Relaxed structures from a DFT study of RuO4 adsorbed on Si0.5Ge0.5(100)-(2×1), with one Cl on each dimer atom

They can include metastable forms and reference structures, such as a clean host or a free molecule. Learned potentials proposed many of the starting structures, and made any amorphous part.

A slab (Cl8Ge28H16O4RuSi28), relaxed in r2SCAN+rVV10 with the first 32 atoms held:
85
Lattice="11.0667 0 0 0 11.0667 0 0 0 28" pbc="T T F"
H 3.596 0.844 5.008
H 9.13 0.837 5.006
H 4.705 1.918 5.013
H 10.255 1.961 5.027
H 0.814 3.579 5.035
H 6.37 3.603 5.013
H 1.926 4.693 5.019
H 7.489 4.716 5.039
H 9.122 6.337 5.039
H 3.593 6.367 5
H 4.722 7.495 5.027
H 10.248 7.492 5.04
H 0.82 9.111 5.042
H 6.348 9.117 5.04
H 1.931 10.231 5.012
H 7.464 10.232 5.009
Ge 2.767 0 5.954
Ge 8.3 0 5.954
Si 0 2.767 5.954
Ge 5.533 2.767 5.954
Ge 2.767 5.533 5.954
Si 8.3 5.533 5.954
Si 0 8.3 5.954
Si 5.533 8.3 5.954
Si 1.383 1.383 7.337
Ge 6.917 1.383 7.337
Si 4.15 4.15 7.337
Ge 9.683 4.15 7.337
Si 1.383 6.917 7.337
Si 6.917 6.917 7.337
Ge 4.15 9.683 7.337
Ge 9.683 9.683 7.337
Si 5.529 0.022 8.685
Si 2.727 2.808 8.673
Si 0.046 5.511 8.73
Ge 5.541 5.521 8.718
Ge 2.766 8.256 8.733
Si 8.268 8.295 8.665
Ge 11.064 0.043 8.754
Ge 8.321 2.749 8.788
Ge 4.108 1.398 10.009
Ge 9.61 6.878 10.024
Si 1.395 9.673 10.026
Si 6.897 4.134 10.091
Ge 6.944 9.737 10.053
Si 9.717 1.414 10.213
Si 1.409 4.13 10.159
Ge 4.189 6.905 10.22
Ge 0.004 8.285 11.347
Si 2.74 11.036 11.339
Ge 5.539 2.742 11.449
Si 8.19 5.519 11.435
Si 5.569 8.43 11.475
Si 0.03 2.775 11.567
Ge 8.357 11.048 11.597
Ge 2.826 5.444 11.679
Si 1.39 1.24 12.788
Si 7.036 7.139 12.757
Si 4.118 9.772 12.776
Ge 9.64 4.244 12.865
Ge 1.32 6.925 12.895
Si 9.842 9.648 12.863
Ge 6.85 1.343 12.96
Ge 4.253 3.982 13.118
Ge 2.304 8.826 14.028
Ge 3.178 2.046 14.106
Si 10.566 6.042 14.145
Ge 8.913 7.844 14.068
Si 0.543 10.544 14.076
Si 4.998 0.374 14.16
Ge 7.93 3.151 14.207
Cl 5.641 6.771 14.293
Si 5.841 4.112 15.001
O 5.396 2.772 15.936
Cl 8.878 2.327 15.975
Cl 2.277 2.611 15.998
Cl 5.492 10.68 15.991
Cl 10.966 5.562 16.087
Cl 2.802 8.261 16.059
Cl 8.287 8.308 16.077
Cl 0.118 10.852 16.05
O 5.889 5.034 16.403
Ru 5.494 3.635 17.639
O 3.981 3.872 18.297
O 6.857 3.175 18.48

A slab (Cl8Ge28H16O4RuSi28), relaxed in r2SCAN+rVV10 with the first 32 atoms held:
85
Lattice="11.0667 0 0 0 11.0667 0 0 0 28" pbc="T T F"
H 3.596 0.844 5.008
H 9.13 0.837 5.006
H 4.705 1.918 5.013
H 10.255 1.961 5.027
H 0.814 3.579 5.035
H 6.37 3.603 5.013
H 1.926 4.693 5.019
H 7.489 4.716 5.039
H 9.122 6.337 5.039
H 3.593 6.367 5
H 4.722 7.495 5.027
H 10.248 7.492 5.04
H 0.82 9.111 5.042
H 6.348 9.117 5.04
H 1.931 10.231 5.012
H 7.464 10.232 5.009
Ge 2.767 0 5.954
Ge 8.3 0 5.954
Si 0 2.767 5.954
Ge 5.533 2.767 5.954
Ge 2.767 5.533 5.954
Si 8.3 5.533 5.954
Si 0 8.3 5.954
Si 5.533 8.3 5.954
Si 1.383 1.383 7.337
Ge 6.917 1.383 7.337
Si 4.15 4.15 7.337
Ge 9.683 4.15 7.337
Si 1.383 6.917 7.337
Si 6.917 6.917 7.337
Ge 4.15 9.683 7.337
Ge 9.683 9.683 7.337
Si 2.729 2.783 8.648
Ge 11.062 0.042 8.749
Si 0.038 5.539 8.695
Ge 5.553 5.525 8.717
Ge 2.741 8.289 8.734
Si 8.265 8.291 8.694
Si 5.548 11.05 8.725
Ge 8.327 2.752 8.78
Ge 4.103 1.381 10.008
Si 1.368 4.121 10.046
Ge 9.664 6.911 10.042
Si 6.955 4.17 10.091
Si 1.377 9.705 10.067
Si 9.717 1.407 10.196
Ge 4.163 6.919 10.17
Ge 6.913 9.649 10.168
Ge 5.539 2.776 11.386
Si 8.299 5.535 11.446
Ge 0.019 8.328 11.438
Si 2.732 11.049 11.393
Si 0.014 2.828 11.497
Ge 2.765 5.425 11.493
Ge 8.358 0.006 11.611
Si 5.485 8.313 11.618
Si 1.515 1.496 12.719
Ge 1.319 6.809 12.808
Si 6.873 6.819 12.84
Ge 6.779 1.333 12.915
Ge 9.632 4.142 12.93
Si 9.742 9.619 12.925
Si 4.005 9.723 12.855
Ge 4.269 4.168 12.954
Si 4.935 0.389 14.128
Ge 3.366 2.256 14.077
Ge 7.673 3.217 14.129
Ge 8.474 8.017 14.113
Si 6.101 5.073 14.182
Si 10.78 5.777 14.213
Ge 2.501 8.379 14.173
O 10.619 10.312 14.195
Si 0.524 0.579 14.556
O 9.678 6.84 14.745
Cl 3.924 7.327 15.429
O 1.577 10.902 15.523
Cl 10.545 1.948 15.587
Ru 0.747 9.142 15.664
Cl 0.71 5.067 15.833
Cl 7.832 8.943 15.937
Cl 5.183 10.979 16.092
Cl 7.639 2.619 16.221
Cl 2.999 2.698 16.16
Cl 6.132 5.479 16.189
O 0.411 8.197 16.952

A slab (Cl8Ge28H16Si28), relaxed in r2SCAN+rVV10 with the first 32 atoms held:
80
Lattice="11.0667 0 0 0 11.0667 0 0 0 28" pbc="T T F"
H 3.596 0.844 5.008
H 9.13 0.837 5.006
H 4.705 1.918 5.013
H 10.255 1.961 5.027
H 0.814 3.579 5.035
H 6.37 3.603 5.013
H 1.926 4.693 5.019
H 7.489 4.716 5.039
H 9.122 6.337 5.039
H 3.593 6.367 5
H 4.722 7.495 5.027
H 10.248 7.492 5.04
H 0.82 9.111 5.042
H 6.348 9.117 5.04
H 1.931 10.231 5.012
H 7.464 10.232 5.009
Ge 2.767 0 5.954
Ge 8.3 0 5.954
Si 0 2.767 5.954
Ge 5.533 2.767 5.954
Ge 2.767 5.533 5.954
Si 8.3 5.533 5.954
Si 0 8.3 5.954
Si 5.533 8.3 5.954
Si 1.383 1.383 7.337
Ge 6.917 1.383 7.337
Si 4.15 4.15 7.337
Ge 9.683 4.15 7.337
Si 1.383 6.917 7.337
Si 6.917 6.917 7.337
Ge 4.15 9.683 7.337
Ge 9.683 9.683 7.337
Si 2.719 2.807 8.671
Si 0.039 5.513 8.725
Ge 5.541 5.527 8.715
Ge 2.766 8.266 8.73
Si 8.264 8.294 8.675
Si 5.537 11.064 8.691
Ge 11.065 0.047 8.755
Ge 8.327 2.754 8.783
Ge 4.107 1.38 9.982
Ge 9.615 6.884 10.031
Si 1.402 9.684 10.03
Si 6.908 4.145 10.078
Ge 6.935 9.709 10.1
Si 9.718 1.419 10.212
Si 1.382 4.129 10.151
Ge 4.174 6.904 10.213
Ge 0.013 8.299 11.347
Si 2.749 11.048 11.348
Ge 5.537 2.735 11.382
Si 8.211 5.507 11.448
Si 5.54 8.387 11.538
Ge 8.353 0.006 11.601
Si 0.011 2.786 11.587
Ge 2.796 5.447 11.641
Si 1.418 1.282 12.799
Si 7.092 7.129 12.783
Si 9.871 9.695 12.847
Si 4.103 9.771 12.806
Ge 6.848 1.394 12.935
Ge 9.593 4.217 12.93
Ge 1.317 6.929 12.898
Ge 4.314 4.054 13
Ge 3.245 2.137 14.045
Si 5.005 0.423 14.103
Si 10.566 6.038 14.147
Ge 8.973 7.896 14.069
Ge 2.283 8.839 14.054
Si 0.557 10.597 14.084
Ge 7.723 3.274 14.249
Cl 5.92 6.647 14.57
Si 5.623 4.388 15.039
Cl 0.103 11.006 16.032
Cl 5.471 10.971 16.029
Cl 8.626 2.45 16.058
Cl 2.614 2.633 16.066
Cl 10.995 5.577 16.091
Cl 2.834 8.308 16.081
Cl 8.37 8.442 16.072
